Relaxed crystal structures

Mn5C2 (C2/c), relaxed in r2SCAN:
{"group": "C2/c", "cell": {"a": 11.878, "b": 4.714, "c": 5.213, "beta": 97.23}, "sites": [["Mn", "8f", 0.1017, 0.0883, 0.4188], ["Mn", "8f", 0.2082, 0.5835, 0.3123], ["Mn", "4e", 0, 0.5834, 0.25], ["C", "8f", 0.104, 0.314, 0.0817]]}

Mn5C2 (C2/c), no spin, relaxed in r2SCAN:
{"group": "C2/c", "cell": {"a": 11.447, "b": 4.436, "c": 4.882, "beta": 97.29}, "sites": [["Mn", "8f", 0.0978, 0.0862, 0.4202], ["Mn", "8f", 0.2166, 0.5966, 0.3026], ["Mn", "4e", 0, 0.5819, 0.25], ["C", "8f", 0.1135, 0.3142, 0.0838]]}

Mn3Fe6Al3C2 (P4/mmm), relaxed in r2SCAN:
{"group": "P4/mmm", "cell": {"a": 3.833, "c": 11.065}, "sites": [["Fe", "2f", 0, 0.5, 0], ["Fe", "4i", 0, 0.5, 0.3274], ["Al", "2g", 0, 0, 0.1614], ["Al", "1b", 0, 0, 0.5], ["Mn", "2h", 0.5, 0.5, 0.1495], ["Mn", "1d", 0.5, 0.5, 0.5], ["C", "2h", 0.5, 0.5, 0.3249]]}

Re4MnC2 (P-3m1), relaxed in r2SCAN:
{"group": "P-3m1", "cell": {"a": 2.828, "c": 12.159}, "sites": [["Mn", "1a", 0, 0, 0], ["Re", "2d", "1/3", "2/3", 0.1836], ["C", "2d", "2/3", "1/3", 0.2943], ["Re", "2d", "1/3", "2/3", 0.4134]]}

Re5C2 (P-3m1), no spin, relaxed in r2SCAN:
{"group": "P-3m1", "cell": {"a": 2.827, "c": 12.186}, "sites": [["Re", "1a", 0, 0, 0], ["Re", "2d", "1/3", "2/3", 0.1818], ["C", "2d", "2/3", "1/3", 0.2976], ["Re", "2d", "1/3", "2/3", 0.4115]]}

W3Mn3C (Fd-3m), relaxed in r2SCAN:
{"group": "Fd-3m", "origin": 2, "cell": {"a": 11.265}, "sites": [["W", "48f", 0.4353, 0.125, 0.125], ["Mn", "16c", 0, 0, 0], ["Mn", "32e", 0.2079, 0.2079, 0.2079], ["C", "16d", 0.5, 0.5, 0.5]]}

W3Mn3C (P4/mmm), relaxed in r2SCAN:
{"group": "P4/mmm", "cell": {"a": 3.067, "c": 9.591}, "sites": [["W", "1a", 0, 0, 0], ["C", "1c", 0.5, 0.5, 0], ["Mn", "2h", 0.5, 0.5, 0.2006], ["W", "2g", 0, 0, 0.3413], ["Mn", "1d", 0.5, 0.5, 0.5]]}

Ti2Mn3PtC (P4/mmm), relaxed in r2SCAN:
{"group": "P4/mmm", "cell": {"a": 3.147, "c": 9.556}, "sites": [["Pt", "1a", 0, 0, 0], ["C", "1c", 0.5, 0.5, 0], ["Mn", "2h", 0.5, 0.5, 0.1954], ["Ti", "2g", 0, 0, 0.3467], ["Mn", "1d", 0.5, 0.5, 0.5]]}

Ta2Mn3OsC (P4/mmm), relaxed in r2SCAN:
{"group": "P4/mmm", "cell": {"a": 3.049, "c": 9.956}, "sites": [["Os", "1a", 0, 0, 0], ["C", "1c", 0.5, 0.5, 0], ["Mn", "2h", 0.5, 0.5, 0.1906], ["Ta", "2g", 0, 0, 0.348], ["Mn", "1d", 0.5, 0.5, 0.5]]}

Ti2Mn3NiC (P4/mmm), relaxed in r2SCAN:
{"group": "P4/mmm", "cell": {"a": 2.937, "c": 9.974}, "sites": [["Ni", "1a", 0, 0, 0], ["C", "1c", 0.5, 0.5, 0], ["Mn", "2h", 0.5, 0.5, 0.1866], ["Ti", "2g", 0, 0, 0.3524], ["Mn", "1d", 0.5, 0.5, 0.5]]}

V3Fe3C (Fd-3m), relaxed in r2SCAN:
{"group": "Fd-3m", "origin": 2, "cell": {"a": 10.857}, "sites": [["V", "48f", 0.4357, 0.125, 0.125], ["Fe", "16c", 0, 0, 0], ["Fe", "32e", 0.2098, 0.2098, 0.2098], ["C", "16d", 0.5, 0.5, 0.5]]}
